Relaxed point defects in MgMo2O7 (P21/c)

Each is one defect in a periodic cell, named by the atoms that it adds and removes. Nearby atoms may have rearranged, and its site needn't be the most stable one. Unless it was free, the lattice is the bulk crystal's, which may come from another functional.

One O vacancy (Mg8Mo16O55, charge -1, atomic moments summing to 0.9 μB), loosely relaxed in r2SCAN:
79
Lattice="8.1385 -5.7078 0.0219 8.1385 5.7078 0.0219 1.7517 0 13.6362" pbc="T T T"
O 8.78 -3.606 0.904
O 8.886 2.095 0.952
O 6.018 -0.591 1.118
O 14.233 -0.615 1.094
O 5.874 -3.533 1.195
Mg 7.379 -2.127 1.25
O 8.91 -0.752 1.324
O 5.978 2.201 1.303
Mg 7.484 3.584 1.282
O 8.98 4.977 1.351
O 3.431 0.794 1.526
O 11.566 0.645 1.565
Mo 1.544 0.803 1.712
Mo 9.688 0.725 1.789
Mo 13.398 0.706 1.895
Mo 5.251 0.763 1.921
O 7.447 -2.259 3.253
O 7.592 3.506 3.306
O 9.415 -4.668 3.391
O 11.96 -1.934 3.426
O 3.706 -1.847 3.527
O 9.411 0.937 3.455
O 5.567 0.674 3.615
O 13.769 0.705 3.59
Mo 7.864 -2.025 4.93
Mo 7.88 3.582 5.007
Mo 11.579 -2.12 5.082
O 9.733 -2.031 5.214
Mo 11.584 3.597 5.205
O 9.697 3.522 5.421
O 7.153 -0.594 5.627
O 15.365 -0.625 5.601
Mg 13.774 0.628 5.579
O 4.096 2.053 5.558
O 12.38 2.106 5.626
Mg 5.636 0.745 5.659
O 7.01 2.289 5.798
O 7.153 -3.364 6.022
O 4.291 -0.793 6.044
O 12.422 -0.801 5.975
O 13.814 0.708 7.758
O 5.666 0.791 7.788
Mo 6.543 -3.448 7.882
O 11.012 -2.221 7.898
O 11.021 3.47 7.966
Mg 12.385 -0.748 8.083
O 2.698 0.66 8.082
O 10.915 0.689 8.114
O 13.924 -2.102 8.246
Mg 4.222 -0.675 8.151
O 8.405 -3.49 8.44
O 8.395 2.126 8.373
O 5.726 -2.043 8.503
Mo 6.524 2.102 8.64
Mo 10.198 -3.554 8.717
Mo 10.223 2.128 8.757
O 12.464 -0.63 10.138
O 4.209 -0.498 10.178
O 8.64 -0.819 10.29
O 6.264 1.871 10.305
O 8.592 4.615 10.304
O 10.541 -3.44 10.43
O 10.553 2.185 10.455
Mo 12.764 -0.73 11.838
Mo 4.608 -0.638 11.847
Mo 8.33 -0.671 11.948
Mo 16.478 -0.787 11.976
O 14.595 -0.697 12.187
O 6.445 -0.641 12.153
O 9.066 -4.964 12.311
Mg 10.538 -3.543 12.423
O 9.081 0.805 12.449
O 12.118 3.564 12.445
O 12.071 -2.181 12.466
Mg 10.623 2.153 12.488
O 11.989 0.629 12.632
O 3.801 0.654 12.717
O 9.131 -2.046 12.764
O 9.22 3.628 12.819

One interstitial Mg atom (Mg9Mo16O56, atomic moments summing to 1.8 μB), loosely relaxed in r2SCAN:
81
Lattice="8.1385 -5.7078 0.0219 8.1385 5.7078 0.0219 1.7517 0 13.6362" pbc="T T T"
O 8.744 2.094 0.85
O 6.139 -0.608 0.955
O 14.109 -0.616 0.952
O 9.223 -3.498 1.086
O 6.033 -3.516 1.212
O 5.825 2.212 1.227
Mg 7.339 3.569 1.207
Mg 7.545 -2.097 1.297
Mg 10.596 -2.091 1.282
O 8.833 4.94 1.252
O 9.184 -0.768 1.539
O 11.573 0.721 1.521
O 3.461 0.693 1.602
Mo 5.273 0.672 1.832
Mo 13.392 0.754 1.828
Mo 9.669 0.998 1.942
Mo 1.536 0.558 1.985
O 11.512 -2.016 3.106
O 7.465 -2.281 3.313
O 7.436 3.496 3.252
O 3.557 -1.831 3.393
O 5.676 0.587 3.522
O 13.708 0.588 3.527
O 9.492 1.216 3.631
O 9.403 -4.895 3.686
Mo 11.44 -2.174 4.863
Mo 7.788 3.548 4.94
Mo 7.796 -2.221 4.997
Mo 11.471 3.614 5.075
O 9.652 -2.22 5.34
O 4.09 2.083 5.296
O 12.233 2.101 5.446
O 9.608 3.615 5.379
Mg 5.636 0.674 5.523
Mg 13.712 0.678 5.542
O 7.127 -0.758 5.604
O 15.187 -0.739 5.595
O 12.255 -0.86 5.705
O 6.996 2.197 5.735
O 6.998 -3.55 5.804
O 4.203 -0.778 5.901
O 5.647 0.742 7.625
O 13.715 0.688 7.641
O 11.021 3.449 7.876
O 10.936 -2.267 8.013
O 13.842 -2.125 8.028
Mg 4.269 -0.747 8.023
O 5.767 -2.176 8.05
Mg 12.325 -0.783 8.074
O 10.889 0.651 8.121
O 2.784 0.678 8.186
O 8.367 2.167 8.267
O 8.341 -3.676 8.445
Mo 6.476 2.096 8.442
Mo 6.441 -3.702 8.49
Mo 10.188 2.137 8.676
Mo 10.18 -3.606 8.842
O 4.458 -0.713 10.036
O 14.169 1.786 10.14
O 6.198 1.893 10.097
O 12.465 -0.898 10.167
O 8.777 5.044 10.349
O 8.684 -1.138 10.365
O 10.442 2.277 10.373
O 10.57 -3.491 10.527
Mo 4.724 -0.754 11.745
Mo 12.869 -0.644 11.821
Mo 8.43 -0.821 12.013
Mo 16.573 -0.582 12.029
O 14.662 -0.404 12.072
O 6.536 -0.88 12.159
O 9.078 0.756 12.279
O 11.979 0.706 12.408
Mg 10.531 2.188 12.416
O 12.03 3.58 12.402
O 4.035 0.676 12.467
O 9.268 -4.892 12.575
Mg 10.801 -3.554 12.573
O 9.114 3.648 12.718
O 12.413 -2.038 12.843
O 9.433 -2.045 12.863

One interstitial Mg atom (Mg9Mo16O56, charge -2), loosely relaxed in r2SCAN:
81
Lattice="8.1385 -5.7078 0.0219 8.1385 5.7078 0.0219 1.7517 0 13.6362" pbc="T T T"
O 6.156 -0.594 0.884
O 8.793 2.184 0.864
O 14.1 -0.585 0.961
O 9.224 -3.405 1.086
O 5.842 2.231 1.146
O 5.958 -3.491 1.182
Mg 10.6 -1.903 1.241
Mg 7.338 3.635 1.16
Mg 7.512 -2.098 1.308
O 8.826 5.063 1.308
O 9.104 -0.694 1.58
O 3.471 0.649 1.571
O 11.507 0.686 1.578
Mo 5.309 0.689 1.792
Mo 13.361 0.769 1.847
Mo 1.602 0.684 1.937
Mo 9.645 1.045 1.955
O 11.476 -2.05 3.032
O 7.401 3.493 3.203
O 7.434 -2.351 3.303
O 3.552 -1.898 3.394
O 5.72 0.622 3.482
O 13.7 0.622 3.547
O 9.518 -4.798 3.641
O 9.422 1.34 3.628
Mo 11.43 -2.209 4.818
Mo 7.784 3.513 4.893
Mo 7.776 -2.269 5.004
Mo 11.464 3.585 5.091
O 9.625 -2.223 5.29
O 4.14 2.067 5.294
O 9.593 3.653 5.34
Mg 5.643 0.654 5.499
O 12.204 2.063 5.481
O 7.081 -0.795 5.612
O 15.168 -0.787 5.566
Mg 13.685 0.637 5.558
O 12.217 -0.879 5.747
O 7.041 2.146 5.709
O 6.992 -3.593 5.902
O 4.21 -0.794 5.88
O 13.69 0.63 7.628
O 5.669 0.692 7.609
O 11.006 3.443 7.798
O 10.878 -2.292 8.007
O 13.817 -2.184 7.976
Mg 4.272 -0.771 8.007
Mg 12.287 -0.83 8.006
O 5.725 -2.219 8.078
O 10.874 0.649 8.117
O 2.8 0.65 8.168
O 8.361 2.168 8.282
Mo 6.438 -3.755 8.446
O 8.341 -3.708 8.446
Mo 6.472 2.06 8.433
Mo 10.189 2.146 8.662
Mo 10.171 -3.649 8.841
O 4.446 -0.689 10.029
O 12.487 -0.918 10.08
O 14.213 1.671 10.111
O 6.18 1.869 10.095
O 8.863 5.173 10.3
O 8.694 -1.029 10.405
O 10.478 2.328 10.356
O 10.581 -3.488 10.523
Mo 4.745 -0.665 11.737
Mo 12.895 -0.566 11.733
O 14.73 -0.459 12.025
Mo 16.617 -0.491 11.986
O 6.551 -0.757 12.144
Mo 8.459 -0.721 12.062
O 9.12 0.853 12.342
O 12.033 0.806 12.366
Mg 10.6 2.266 12.401
O 12.102 3.657 12.44
O 4.041 0.759 12.468
O 9.254 -4.784 12.616
Mg 10.828 -3.454 12.55
O 9.208 3.745 12.7
O 9.47 -1.973 12.873
O 12.446 -1.942 12.865

One interstitial Mg atom (Mg9Mo16O56, charge -1, atomic moments summing to 2.7 μB), loosely relaxed in r2SCAN:
81
Lattice="8.1385 -5.7078 0.0219 8.1385 5.7078 0.0219 1.7517 0 13.6362" pbc="T T T"
O 6.129 -0.613 0.933
O 8.743 2.101 0.858
O 14.105 -0.613 0.973
O 9.215 -3.497 1.081
O 6.01 -3.517 1.221
O 5.837 2.204 1.214
Mg 7.337 3.579 1.194
Mg 7.537 -2.107 1.32
Mg 10.579 -2.067 1.265
O 8.831 4.95 1.271
O 9.155 -0.755 1.529
O 11.565 0.725 1.534
O 3.461 0.675 1.586
Mo 5.274 0.67 1.822
Mo 13.384 0.749 1.847
Mo 9.662 0.995 1.941
Mo 1.54 0.573 1.992
O 11.48 -2.034 3.054
O 7.429 3.489 3.247
O 7.455 -2.313 3.319
O 3.563 -1.84 3.38
O 5.694 0.572 3.503
O 13.714 0.596 3.544
O 9.48 1.242 3.625
O 9.417 -4.898 3.692
Mo 11.454 -2.151 4.844
Mo 7.791 3.536 4.936
Mo 7.791 -2.219 5.015
Mo 11.474 3.614 5.067
O 9.629 -2.164 5.316
O 4.156 2.102 5.292
O 9.612 3.619 5.368
Mg 5.628 0.684 5.512
O 12.231 2.106 5.455
O 7.094 -0.758 5.63
O 15.194 -0.754 5.6
Mg 13.708 0.669 5.564
O 7.03 2.178 5.742
O 12.257 -0.843 5.784
O 7.005 -3.558 5.876
O 4.192 -0.775 5.892
O 5.648 0.734 7.626
O 13.712 0.684 7.659
O 11.022 3.445 7.869
O 10.931 -2.28 8.03
O 5.76 -2.166 8.047
O 13.862 -2.138 8.019
Mg 12.323 -0.802 8.03
Mg 4.269 -0.749 8.013
O 10.884 0.647 8.133
O 2.788 0.66 8.192
O 8.375 2.157 8.267
Mo 6.483 2.083 8.438
Mo 6.451 -3.693 8.465
O 8.352 -3.676 8.45
Mo 10.193 2.135 8.678
Mo 10.183 -3.622 8.848
O 4.453 -0.725 10.03
O 12.486 -0.898 10.121
O 14.21 1.796 10.128
O 6.206 1.88 10.098
O 8.786 5.047 10.317
O 8.678 -1.124 10.384
O 10.449 2.279 10.376
O 10.57 -3.495 10.536
Mo 4.719 -0.755 11.739
Mo 12.862 -0.639 11.792
Mo 8.424 -0.812 12.033
Mo 16.573 -0.576 12.001
O 14.679 -0.439 12.065
O 6.527 -0.876 12.161
O 9.066 0.768 12.299
O 11.971 0.714 12.412
Mg 10.538 2.186 12.423
O 12.035 3.582 12.411
O 4.031 0.677 12.453
O 9.251 -4.879 12.575
Mg 10.801 -3.544 12.582
O 9.127 3.659 12.717
O 12.399 -2.036 12.848
O 9.427 -2.039 12.877

Mo in place of one Mg atom (Mg7Mo17O56, charge +2, atomic moments summing to 1.9 μB), loosely relaxed in r2SCAN:
80
Lattice="8.1385 -5.7078 0.0219 8.1385 5.7078 0.0219 1.7517 0 13.6362" pbc="T T T"
O 8.819 -3.609 0.882
O 8.82 2.102 0.86
O 6.05 -0.578 1.091
Mg 7.451 -2.079 1.177
O 14.212 -0.577 1.241
Mg 7.454 3.586 1.177
O 8.969 -0.725 1.286
O 5.94 2.219 1.303
O 8.941 4.979 1.319
O 5.959 -3.512 1.375
O 3.407 0.735 1.537
O 11.609 0.743 1.479
Mo 1.523 0.785 1.723
Mo 9.7 0.786 1.674
Mo 5.241 0.751 1.884
Mo 13.375 0.747 1.955
O 7.578 -2.095 3.226
O 9.459 1.021 3.338
O 7.575 3.524 3.262
O 9.332 -4.685 3.398
O 3.664 -2.018 3.603
O 11.789 -1.918 3.556
O 5.538 0.635 3.588
O 13.566 0.652 3.745
Mo 7.842 -2.128 4.914
Mo 7.833 3.583 4.942
Mo 11.51 -2.15 5.2
Mo 11.515 3.574 5.272
O 9.634 -2.188 5.389
O 9.629 3.6 5.4
O 6.974 -3.528 5.615
O 7.138 -0.716 5.592
O 15.182 -0.629 5.582
Mg 5.658 0.703 5.595
O 4.124 2.066 5.579
Mo 13.757 0.704 5.691
O 12.326 2.02 5.713
O 7.045 2.238 5.682
O 4.236 -0.776 5.969
O 12.404 -0.773 6.018
O 13.832 0.742 7.716
O 5.687 0.764 7.713
O 11.025 -2.252 7.825
O 11.043 3.449 7.788
Mg 4.252 -0.695 8.109
O 2.733 0.683 8.066
O 10.929 0.672 8.096
O 5.775 -2.128 8.166
O 13.925 -2.122 8.179
Mg 12.381 -0.777 8.185
O 8.361 -3.548 8.316
O 8.399 2.112 8.299
Mo 6.533 -3.595 8.629
Mo 6.527 2.077 8.593
Mo 10.214 -3.554 8.686
Mo 10.227 2.141 8.664
O 4.3 -0.646 10.096
O 8.553 -1.071 10.189
O 12.461 -0.613 10.16
O 6.248 1.838 10.242
O 8.549 4.684 10.162
O 14.374 1.872 10.29
O 10.569 2.269 10.343
O 10.572 -3.444 10.36
Mo 8.318 -0.774 11.847
Mo 16.458 -0.764 11.847
Mo 4.624 -0.715 11.796
Mo 12.773 -0.711 11.86
O 6.457 -0.715 12.148
O 9.067 -4.964 12.226
O 14.608 -0.707 12.212
O 9.089 0.732 12.212
Mg 10.576 -3.579 12.416
O 12.078 -2.168 12.448
Mg 10.573 2.136 12.388
O 12.072 3.536 12.425
O 3.82 0.622 12.585
O 9.152 -2.086 12.729
O 11.971 0.624 12.666
O 9.152 3.641 12.717

Mo in place of one Mg atom (Mg7Mo17O56, atomic moments summing to 1.9 μB), loosely relaxed in r2SCAN:
80
Lattice="8.1385 -5.7078 0.0219 8.1385 5.7078 0.0219 1.7517 0 13.6362" pbc="T T T"
O 8.856 -3.611 0.89
O 8.868 2.094 0.902
O 6.058 -0.603 1.066
Mg 7.462 -2.103 1.219
O 14.224 -0.619 1.168
O 5.99 -3.522 1.34
O 8.984 -0.739 1.256
O 5.957 2.181 1.264
Mg 7.469 3.575 1.26
O 8.967 4.978 1.332
O 3.429 0.74 1.509
O 11.575 0.731 1.488
Mo 1.553 0.78 1.739
Mo 9.704 0.754 1.741
Mo 5.261 0.728 1.879
Mo 13.391 0.725 1.907
O 7.581 -2.059 3.224
O 7.539 3.451 3.275
O 9.386 -4.68 3.412
O 3.642 -1.887 3.446
O 9.414 0.932 3.404
O 11.737 -1.92 3.451
O 5.585 0.642 3.572
O 13.594 0.619 3.659
Mo 7.836 -2.087 4.929
Mo 7.817 3.537 4.979
Mo 11.497 -2.133 5.117
Mo 11.511 3.624 5.132
O 9.643 -2.183 5.422
O 9.642 3.589 5.388
O 4.11 2.076 5.531
O 6.973 -3.509 5.578
O 7.136 -0.677 5.647
O 15.203 -0.667 5.585
Mg 5.637 0.714 5.611
Mo 13.764 0.727 5.631
O 12.296 2.096 5.609
O 7.01 2.224 5.831
O 12.376 -0.766 5.948
O 4.226 -0.758 5.968
O 5.648 0.77 7.738
O 13.84 0.756 7.723
O 11.025 -2.241 7.916
O 11.025 3.468 7.932
Mg 4.246 -0.71 8.049
O 13.923 -2.095 8.145
Mg 12.396 -0.749 8.094
O 2.734 0.681 8.08
O 10.937 0.674 8.097
O 5.771 -2.115 8.159
O 8.355 -3.549 8.304
O 8.403 2.116 8.319
Mo 6.521 2.101 8.537
Mo 6.507 -3.601 8.625
Mo 10.191 -3.564 8.699
Mo 10.221 2.124 8.708
O 12.5 -0.651 10.1
O 4.322 -0.647 10.074
O 6.264 1.889 10.202
O 8.584 -0.993 10.254
O 14.352 1.849 10.297
O 8.592 4.71 10.255
O 10.48 -3.491 10.398
O 10.521 2.198 10.407
Mo 4.625 -0.711 11.773
Mo 12.779 -0.723 11.803
Mo 8.322 -0.753 11.915
Mo 16.469 -0.768 11.939
O 6.45 -0.708 12.16
O 14.601 -0.736 12.215
O 9.058 -4.964 12.34
O 9.074 0.745 12.333
Mg 10.566 -3.576 12.428
O 12.058 -2.169 12.403
Mg 10.582 2.133 12.436
O 12.069 3.545 12.411
O 3.818 0.631 12.548
O 11.976 0.627 12.563
O 9.154 -2.091 12.755
O 9.176 3.625 12.774

Mo in place of one Mg atom (Mg7Mo17O56, charge -2), relaxed in r2SCAN:
80
Lattice="8.1385 -5.7078 0.0219 8.1385 5.7078 0.0219 1.7517 0 13.6362" pbc="T T T"
O 8.889 -3.603 0.887
O 8.902 2.113 0.928
O 6.061 -0.597 1.03
O 14.266 -0.641 1.086
Mg 7.478 -2.099 1.242
O 9.007 -0.738 1.231
O 5.962 2.172 1.234
O 6.008 -3.484 1.332
Mg 7.485 3.576 1.295
O 8.992 4.986 1.376
O 3.442 0.759 1.504
O 11.54 0.749 1.577
Mo 9.7 0.75 1.802
Mo 1.571 0.8 1.764
Mo 5.275 0.726 1.872
Mo 13.423 0.718 1.872
O 7.618 -1.993 3.209
O 7.475 3.399 3.291
O 9.415 -4.646 3.437
O 11.624 -1.949 3.391
O 3.642 -1.773 3.359
O 9.342 0.901 3.464
O 13.613 0.568 3.642
O 5.637 0.651 3.558
Mo 7.841 -2.069 4.934
Mo 7.801 3.527 4.996
Mo 11.514 3.66 5.045
Mo 11.477 -2.147 5.079
O 9.648 3.604 5.338
O 6.936 -3.499 5.498
O 9.642 -2.229 5.461
O 15.175 -0.664 5.549
O 4.147 2.076 5.496
O 12.301 2.118 5.501
Mg 5.649 0.714 5.609
Mo 13.756 0.746 5.575
O 7.124 -0.661 5.678
O 4.221 -0.753 5.948
O 12.372 -0.767 5.881
O 7.018 2.231 5.94
O 13.836 0.754 7.649
O 5.621 0.777 7.732
O 11.023 -2.223 7.928
Mg 4.238 -0.707 8.015
Mg 12.408 -0.729 8.01
O 11.01 3.489 7.988
O 5.736 -2.106 8.121
O 13.926 -2.071 8.087
O 2.729 0.674 8.07
O 10.951 0.687 8.095
O 8.354 -3.562 8.293
O 8.425 2.125 8.312
Mo 6.527 2.125 8.459
Mo 6.473 -3.601 8.62
Mo 10.171 -3.559 8.685
Mo 10.225 2.124 8.73
O 12.54 -0.681 10.043
O 4.338 -0.635 10.06
O 6.301 1.931 10.135
O 8.611 -0.923 10.292
O 14.324 1.76 10.292
O 10.425 -3.522 10.406
O 10.489 2.184 10.441
O 8.56 4.735 10.366
Mo 4.634 -0.698 11.757
Mo 12.791 -0.714 11.753
Mo 8.336 -0.721 11.956
Mo 16.467 -0.745 12.055
O 6.454 -0.688 12.155
O 14.583 -0.73 12.255
O 9.068 -4.937 12.414
Mg 10.572 -3.558 12.417
O 12.059 -2.158 12.358
O 9.072 0.778 12.395
O 12.082 3.557 12.404
O 3.828 0.648 12.526
O 11.975 0.643 12.478
Mg 10.601 2.145 12.475
O 9.175 -2.07 12.764
O 9.221 3.628 12.813

Mo in place of one Mg atom (Mg7Mo17O56, charge -1, atomic moments summing to 1 μB), loosely relaxed in r2SCAN:
80
Lattice="8.1385 -5.7078 0.0219 8.1385 5.7078 0.0219 1.7517 0 13.6362" pbc="T T T"
O 8.867 -3.607 0.876
O 8.877 2.098 0.914
O 6.049 -0.61 1.052
O 14.226 -0.637 1.14
Mg 7.459 -2.112 1.223
O 8.977 -0.742 1.231
O 6.005 -3.524 1.34
O 5.955 2.168 1.251
Mg 7.467 3.573 1.278
O 8.971 4.979 1.331
O 3.43 0.744 1.506
O 11.556 0.717 1.512
Mo 1.553 0.785 1.731
Mo 9.697 0.74 1.757
Mo 5.261 0.72 1.875
Mo 13.395 0.715 1.9
O 7.587 -2.031 3.21
O 7.521 3.428 3.28
O 9.385 -4.672 3.403
O 3.649 -1.851 3.406
O 11.71 -1.914 3.444
O 9.39 0.904 3.421
O 5.603 0.64 3.565
O 13.609 0.612 3.655
Mo 7.835 -2.073 4.923
Mo 7.815 3.531 4.987
Mo 11.493 -2.134 5.118
Mo 11.518 3.638 5.096
O 9.641 -2.196 5.423
O 9.649 3.588 5.366
O 6.964 -3.505 5.535
O 4.121 2.072 5.513
O 15.207 -0.669 5.569
Mg 5.643 0.715 5.613
Mo 13.77 0.736 5.621
O 12.298 2.109 5.571
O 7.143 -0.661 5.656
O 12.384 -0.76 5.93
O 7.006 2.229 5.872
O 4.233 -0.756 5.953
O 5.641 0.772 7.74
O 13.849 0.751 7.685
O 11.025 -2.228 7.885
Mg 4.242 -0.71 8.031
O 11.011 3.479 7.95
O 5.746 -2.11 8.143
O 13.927 -2.09 8.137
Mg 12.408 -0.741 8.062
O 2.737 0.675 8.065
O 10.946 0.683 8.097
O 8.362 -3.565 8.312
O 8.412 2.112 8.312
Mo 6.526 2.105 8.518
Mo 6.489 -3.595 8.656
Mo 10.184 -3.557 8.68
Mo 10.224 2.125 8.717
O 12.499 -0.663 10.08
O 4.317 -0.639 10.07
O 6.288 1.893 10.187
O 8.585 -0.959 10.261
O 14.348 1.771 10.329
O 8.577 4.703 10.3
O 10.468 -3.502 10.392
O 10.505 2.195 10.422
Mo 4.621 -0.705 11.765
Mo 12.777 -0.713 11.782
Mo 8.32 -0.743 11.923
Mo 16.461 -0.763 11.981
O 6.445 -0.702 12.158
O 14.588 -0.744 12.233
O 9.061 -4.961 12.369
Mg 10.564 -3.569 12.404
O 12.05 -2.156 12.39
O 9.07 0.752 12.357
O 12.063 3.555 12.412
O 3.822 0.641 12.542
O 11.972 0.639 12.536
Mg 10.582 2.138 12.452
O 9.15 -2.089 12.75
O 9.182 3.621 12.793

Mo in place of one Mg atom (Mg7Mo17O56, charge +1, atomic moments summing to 2.8 μB), loosely relaxed in r2SCAN:
80
Lattice="8.1385 -5.7078 0.0219 8.1385 5.7078 0.0219 1.7517 0 13.6362" pbc="T T T"
O 8.834 -3.61 0.879
O 8.835 2.097 0.874
O 6.059 -0.58 1.076
Mg 7.456 -2.088 1.191
O 14.227 -0.589 1.201
Mg 7.46 3.587 1.217
O 8.978 -0.734 1.263
O 5.943 2.21 1.28
O 8.962 4.977 1.316
O 5.975 -3.504 1.354
O 3.417 0.742 1.52
O 11.59 0.736 1.459
Mo 1.537 0.784 1.724
Mo 9.703 0.771 1.692
Mo 5.251 0.747 1.877
Mo 13.382 0.745 1.921
O 7.595 -2.075 3.22
O 7.57 3.482 3.26
O 9.356 -4.683 3.399
O 9.448 0.975 3.357
O 3.65 -1.942 3.546
O 11.761 -1.923 3.524
O 5.555 0.645 3.577
O 13.565 0.644 3.677
Mo 7.842 -2.112 4.917
Mo 7.828 3.559 4.955
Mo 11.505 -2.142 5.177
Mo 11.511 3.6 5.222
O 9.635 -2.187 5.409
O 9.63 3.588 5.406
O 6.97 -3.512 5.59
O 7.138 -0.698 5.599
O 15.214 -0.671 5.583
Mg 5.647 0.706 5.599
O 4.115 2.069 5.566
Mo 13.757 0.717 5.663
O 12.276 2.073 5.687
O 7.019 2.224 5.723
O 4.243 -0.768 5.974
O 12.393 -0.772 5.996
O 5.681 0.76 7.725
O 13.854 0.742 7.754
O 11.022 3.469 7.847
O 11.024 -2.243 7.857
Mg 12.397 -0.762 8.148
Mg 4.258 -0.708 8.084
O 2.744 0.686 8.075
O 10.94 0.681 8.105
O 5.773 -2.132 8.181
O 13.92 -2.126 8.189
O 8.365 -3.559 8.324
O 8.398 2.106 8.311
Mo 6.526 2.074 8.589
Mo 6.521 -3.61 8.651
Mo 10.208 -3.556 8.692
Mo 10.226 2.142 8.684
O 4.304 -0.651 10.088
O 12.466 -0.636 10.139
O 8.557 -1.05 10.207
O 6.257 1.832 10.243
O 8.556 4.686 10.2
O 14.363 1.847 10.318
O 10.545 -3.455 10.375
O 10.552 2.259 10.37
Mo 4.623 -0.713 11.786
Mo 12.772 -0.711 11.839
Mo 8.316 -0.768 11.865
Mo 16.459 -0.763 11.884
O 6.452 -0.718 12.153
O 14.601 -0.713 12.215
O 9.078 0.74 12.238
O 9.067 -4.961 12.258
Mg 10.574 -3.574 12.418
O 12.071 -2.164 12.439
Mg 10.57 2.14 12.408
O 12.066 3.545 12.426
O 3.823 0.63 12.567
O 11.963 0.63 12.618
O 9.155 -2.083 12.734
O 9.158 3.638 12.741

One interstitial Mo atom (Mg8Mo17O56, charge +4), loosely relaxed in r2SCAN:
81
Lattice="8.1385 -5.7078 0.0219 8.1385 5.7078 0.0219 1.7517 0 13.6362" pbc="T T T"
O 8.365 1.976 0.55
Mg 7.003 3.456 0.729
O 8.655 4.72 0.661
O 13.792 -0.725 1.005
O 8.727 -3.903 1.055
O 5.895 -3.634 1.261
Mg 7.443 -2.272 1.295
O 8.8 -0.734 1.421
O 5.868 -0.916 1.528
O 3.231 0.248 1.543
Mo 1.317 0.262 1.457
Mo 9.419 0.88 1.519
O 11.342 0.904 1.516
Mo 13.163 0.693 1.839
O 5.544 1.801 1.945
Mo 4.825 0.053 2.433
O 7.213 3.701 2.719
O 0.94 -0.193 3.145
O 9.083 1.431 3.092
O 7.623 -2.295 3.347
O 13.488 0.545 3.548
O 4.011 -1.199 3.646
Mo 5.918 2.65 3.653
O 12.516 -2.244 3.991
O 5.585 0.767 4.055
Mo 8.058 4.123 4.393
Mo 8.054 -2.188 5.002
O 7.185 2.47 5.111
O 9.945 -2.46 5.198
O 9.811 3.827 5.166
Mo 3.511 -1.819 5.343
O 15.44 -0.39 5.316
O 12.342 2.33 5.379
Mg 13.777 0.882 5.566
O 7.579 -0.657 5.651
O 7.12 -3.398 5.832
Mo 11.654 -2.215 5.886
Mg 6.131 0.676 5.997
O 12.473 -0.69 6.081
O 4.469 2.108 6.129
O 4.537 -0.637 6.182
O 11.128 3.624 7.559
O 13.789 0.927 7.717
O 10.999 -2.113 7.751
O 10.897 0.824 7.95
O 5.95 0.919 8.018
O 2.89 0.834 8.104
Mg 4.443 -0.588 8.226
O 8.445 2.374 8.216
O 8.476 -3.726 8.332
O 5.903 -2.009 8.306
O 13.862 -1.955 8.319
Mg 12.447 -0.481 8.294
Mo 10.274 2.336 8.483
Mo 6.581 -3.567 8.627
Mo 10.234 -3.506 8.761
Mo 6.644 2.372 8.812
O 8.296 4.789 9.89
O 8.55 -1.615 10.127
O 12.11 -0.636 10.224
O 4.254 -0.514 10.197
O 10.639 2.475 10.153
O 14.416 1.811 10.275
O 10.662 -3.457 10.41
O 6.465 2.207 10.481
Mo 16.264 -0.745 11.595
Mo 8.316 -1.029 11.714
O 9.085 0.516 11.804
Mo 4.621 -0.76 11.862
Mo 12.59 -0.732 11.887
O 14.438 -0.611 12.023
O 9.055 -5.072 12.072
O 6.475 -0.862 12.116
Mg 10.419 2.079 12.16
O 8.826 3.504 12.342
Mg 10.551 -3.678 12.446
O 12.008 3.485 12.371
O 12.006 -2.212 12.551
O 11.807 0.593 12.737
O 9.149 -2.156 12.828
O 3.843 0.543 12.799

One interstitial Mo atom (Mg8Mo17O56, charge +2), loosely relaxed in r2SCAN:
81
Lattice="8.1385 -5.7078 0.0219 8.1385 5.7078 0.0219 1.7517 0 13.6362" pbc="T T T"
O 8.744 -3.751 0.74
O 8.662 1.953 0.9
O 14.064 -0.743 1.13
O 3.46 0.419 1.126
Mg 7.453 -2.271 1.162
O 8.951 -0.896 1.223
O 6.1 -0.672 1.241
Mg 7.344 3.473 1.187
O 5.902 -3.621 1.284
O 8.834 4.842 1.266
Mo 1.541 0.628 1.433
O 11.495 0.703 1.641
Mo 9.587 0.634 1.7
O 5.6 2.013 1.818
Mo 13.33 0.637 1.918
Mo 4.999 0.308 2.08
O 9.696 -4.777 3.122
O 7.58 -2.258 3.204
O 4.053 -1.129 3.205
O 9.222 0.783 3.345
O 7.221 3.41 3.261
O 11.954 -2.081 3.529
O 13.711 0.503 3.611
Mo 5.481 2.775 3.83
O 5.484 0.848 3.9
Mo 3.41 -1.751 4.779
O 9.725 3.798 4.756
Mo 7.999 -2.157 4.875
O 12.292 2.437 5.097
Mo 7.729 3.607 5.122
O 9.827 -2.239 5.16
Mo 11.721 -1.981 5.454
O 7.322 -0.7 5.53
Mg 13.805 0.939 5.576
O 7.166 -3.46 5.706
O 4.783 2.351 5.718
O 15.221 -0.664 5.797
O 12.313 -0.442 5.935
O 4.084 -0.627 5.957
Mg 5.913 0.62 5.951
O 7.446 2.19 6.107
O 11.161 -2.216 7.558
O 13.802 0.92 7.688
O 5.617 0.779 7.937
O 10.849 3.474 7.94
O 5.738 -1.983 7.968
O 2.675 0.728 8.012
Mg 4.11 -0.744 8.108
O 10.889 0.676 8.12
O 8.435 -3.409 8.204
Mg 12.484 -0.589 8.194
O 13.925 -2.064 8.306
Mo 6.535 -3.438 8.458
Mo 10.242 -3.447 8.533
O 8.312 1.973 8.683
Mo 6.446 2.121 8.807
Mo 10.172 2.102 8.792
O 8.548 -1.081 10.115
O 4.194 -0.749 10.122
O 14.416 2.099 10.137
O 10.588 -3.314 10.211
O 12.371 -0.585 10.178
O 8.465 4.455 10.179
O 6.036 1.944 10.44
O 10.653 2.186 10.443
Mo 16.398 -0.888 11.842
Mo 4.573 -0.79 11.803
Mo 8.272 -0.837 11.772
Mo 12.709 -0.758 11.863
O 9.063 -5.083 12.094
O 6.417 -0.764 12.104
O 14.547 -0.747 12.173
O 9.031 0.653 12.213
Mg 10.5 -3.626 12.267
O 12.008 -2.233 12.408
Mg 10.537 2.053 12.445
O 12.056 3.482 12.504
O 3.726 0.546 12.59
O 9.07 -2.157 12.677
O 11.939 0.557 12.735
O 9.063 3.517 12.752
